Relaxed structures: P63/mmc WSe2(0001) on P42/mnm SnO2(101)

6 cells of WSe2(0001) on 2 of SnO2(101), with [1-100] along [10-1]; the film is strained by +0.3% and −4.0% in the plane and +1.3% along its normal. The learned potential PET-MAD placed the film on the substrate, for up to three pairs of terminations. DFT then relaxed up to 6 Å on each side of the interface, with the rest of the substrate held and the rest of the film rigid, and the same atoms of each slab alone.

The interface (56 O, 48 Se, 28 Sn and 24 W atoms), relaxed in r2SCAN+rVV10:
156
Lattice="0 5.7317 0 -9.5039 0 0 0 0 57.6" pbc="T T F"
O -8.627 0.989 7.043
O -3.876 0.989 7.043
O -8.009 3.851 7.042
O -3.257 3.851 7.042
Sn -7.309 2.227 7.915
Sn -2.557 2.227 7.915
Sn -9.322 5.092 7.916
Sn -4.57 5.092 7.916
O -6.218 0.513 8.614
O -1.466 0.513 8.614
O -5.663 3.379 8.616
O -0.911 3.379 8.616
O -8.049 2.027 9.797
O -3.297 2.027 9.797
O -8.584 4.892 9.798
O -3.832 4.892 9.798
Sn -7.097 0.357 10.522
Sn -2.345 0.357 10.522
Sn -4.784 3.222 10.523
Sn -0.032 3.222 10.523
O -5.679 1.568 11.343
O -0.927 1.568 11.343
O -6.204 4.433 11.342
O -1.452 4.433 11.342
O -8.052 0.232 12.371
O -3.3 0.232 12.371
O -8.58 3.098 12.371
O -3.828 3.098 12.371
Sn -4.752 1.436 13.183
Sn 0 1.436 13.183
Sn -7.128 4.302 13.183
Sn -2.376 4.302 13.183
O -6.204 2.64 13.995
O -1.452 2.64 13.995
O -5.676 5.506 13.995
O -0.923 5.506 13.995
O -8.58 1.306 15.028
O -3.828 1.306 15.028
O -8.052 4.172 15.028
O -3.3 4.172 15.028
Sn -7.128 2.51 15.84
Sn -2.376 2.51 15.84
Sn -4.752 5.376 15.84
Sn 0 5.376 15.84
O -6.204 0.848 16.652
O -1.452 0.848 16.652
O -5.676 3.714 16.652
O -0.923 3.714 16.652
O -8.052 2.38 17.685
O -3.3 2.38 17.685
O -8.58 5.246 17.685
O -3.828 5.246 17.685
Sn -7.128 0.718 18.497
Sn -2.376 0.718 18.497
Sn -4.752 3.584 18.497
Sn 0 3.584 18.497
O -5.676 1.922 19.309
O -0.923 1.922 19.309
O -6.204 4.788 19.309
O -1.452 4.788 19.309
O -8.051 0.591 20.343
O -3.296 0.593 20.343
O -8.584 3.457 20.344
O -3.829 3.459 20.342
Sn -9.478 1.795 21.155
Sn -4.724 1.798 21.153
Sn -7.157 4.66 21.154
Sn -2.401 4.664 21.154
O -5.675 0.125 21.889
O -0.919 0.126 21.901
O -6.206 2.991 21.897
O -1.456 2.991 21.893
O -8.593 1.648 23.065
O -3.844 1.642 23.062
O -8.034 4.512 23.068
O -3.291 4.51 23.058
Sn -6.965 2.793 23.769
Sn -2.224 2.799 23.76
Sn -4.917 5.654 23.757
Sn -0.151 5.669 23.773
O -6.234 1.163 24.624
O -1.475 1.188 24.628
O -5.637 4.029 24.629
O -0.91 4.054 24.623
Se -7.033 2.713 27.209
Se -3.835 2.707 27.2
Se -0.69 2.706 27.235
Se -8.618 5.576 27.193
Se -5.414 5.579 27.227
Se -2.276 5.568 27.224
W -8.608 1.734 28.898
W -5.433 1.744 28.884
W -2.269 1.73 28.909
W -7.022 4.609 28.88
W -3.847 4.595 28.91
W -0.686 4.602 28.901
Se -7.019 2.716 30.573
Se -3.858 2.7 30.592
Se -0.681 2.706 30.593
Se -8.599 5.572 30.581
Se -5.442 5.58 30.578
Se -2.267 5.568 30.599
Se -7.024 0.89 33.972
Se -3.856 0.89 33.972
Se -0.688 0.89 33.972
Se -8.608 3.756 33.972
Se -5.44 3.756 33.972
Se -2.272 3.756 33.972
W -8.608 1.861 35.66
W -5.44 1.861 35.66
W -2.272 1.861 35.66
W -7.024 4.727 35.66
W -3.856 4.727 35.66
W -0.688 4.727 35.66
Se -7.024 0.891 37.349
Se -3.856 0.891 37.349
Se -0.688 0.891 37.349
Se -8.608 3.757 37.349
Se -5.44 3.757 37.349
Se -2.272 3.757 37.349
Se -8.633 1.852 40.599
Se -5.465 1.852 40.599
Se -2.297 1.852 40.599
Se -7.049 4.718 40.599
Se -3.881 4.718 40.599
Se -0.714 4.718 40.599
W -7.05 0.881 42.288
W -3.882 0.881 42.288
W -0.714 0.881 42.288
W -8.634 3.746 42.288
W -5.466 3.746 42.288
W -2.298 3.746 42.288
Se -8.633 1.851 43.976
Se -5.465 1.851 43.976
Se -2.297 1.851 43.976
Se -7.049 4.717 43.976
Se -3.881 4.717 43.976
Se -0.713 4.717 43.976
Se -7.039 0.874 47.3
Se -3.871 0.874 47.3
Se -0.703 0.874 47.3
Se -8.623 3.74 47.3
Se -5.455 3.74 47.3
Se -2.287 3.74 47.3
W -8.623 1.846 48.984
W -5.455 1.846 48.984
W -2.287 1.846 48.984
W -7.039 4.712 48.984
W -3.871 4.712 48.984
W -0.703 4.712 48.984
Se -7.036 0.877 50.671
Se -3.868 0.877 50.671
Se -0.7 0.877 50.671
Se -8.62 3.743 50.671
Se -5.452 3.743 50.671
Se -2.284 3.743 50.671

The strained slab of P63/mmc WSe2(0001) alone (48 Se and 24 W atoms), relaxed in r2SCAN+rVV10:
72
Lattice="0 5.7317 0 -9.5039 0 0 0 0 38.4" pbc="T T F"
Se -7.043 2.711 7.491
Se -3.876 2.711 7.491
Se -0.707 2.711 7.491
Se -8.627 5.576 7.491
Se -5.459 5.576 7.491
Se -2.291 5.576 7.491
W -8.627 1.74 9.177
W -5.459 1.74 9.177
W -2.291 1.74 9.177
W -7.043 4.605 9.178
W -3.875 4.605 9.178
W -0.707 4.605 9.178
Se -7.043 2.71 10.862
Se -3.875 2.71 10.862
Se -0.707 2.71 10.862
Se -8.627 5.576 10.862
Se -5.459 5.576 10.862
Se -2.291 5.576 10.862
Se -7.041 0.84 14.149
Se -3.873 0.84 14.149
Se -0.705 0.84 14.149
Se -8.625 3.706 14.149
Se -5.457 3.706 14.149
Se -2.289 3.706 14.149
W -8.625 1.812 15.837
W -5.457 1.812 15.837
W -2.289 1.812 15.837
W -7.041 4.677 15.837
W -3.873 4.677 15.837
W -0.705 4.677 15.837
Se -7.041 0.841 17.525
Se -3.873 0.841 17.525
Se -0.705 0.841 17.525
Se -8.625 3.707 17.525
Se -5.457 3.707 17.525
Se -2.289 3.707 17.525
Se -8.65 1.802 20.776
Se -5.482 1.802 20.776
Se -2.314 1.802 20.776
Se -7.066 4.668 20.776
Se -3.898 4.668 20.776
Se -0.73 4.668 20.776
W -7.066 0.831 22.465
W -3.898 0.831 22.465
W -0.731 0.831 22.465
W -8.65 3.697 22.465
W -5.482 3.697 22.465
W -2.314 3.697 22.465
Se -8.65 1.801 24.153
Se -5.482 1.801 24.153
Se -2.314 1.801 24.153
Se -7.066 4.667 24.153
Se -3.898 4.667 24.153
Se -0.73 4.667 24.153
Se -7.056 0.824 27.477
Se -3.888 0.824 27.477
Se -0.72 0.824 27.477
Se -8.64 3.69 27.477
Se -5.472 3.69 27.477
Se -2.304 3.69 27.477
W -8.64 1.797 29.16
W -5.472 1.797 29.16
W -2.304 1.797 29.16
W -7.056 4.662 29.16
W -3.888 4.662 29.16
W -0.72 4.662 29.16
Se -7.053 0.828 30.848
Se -3.885 0.828 30.848
Se -0.717 0.828 30.848
Se -8.637 3.693 30.848
Se -5.469 3.693 30.848
Se -2.301 3.693 30.848
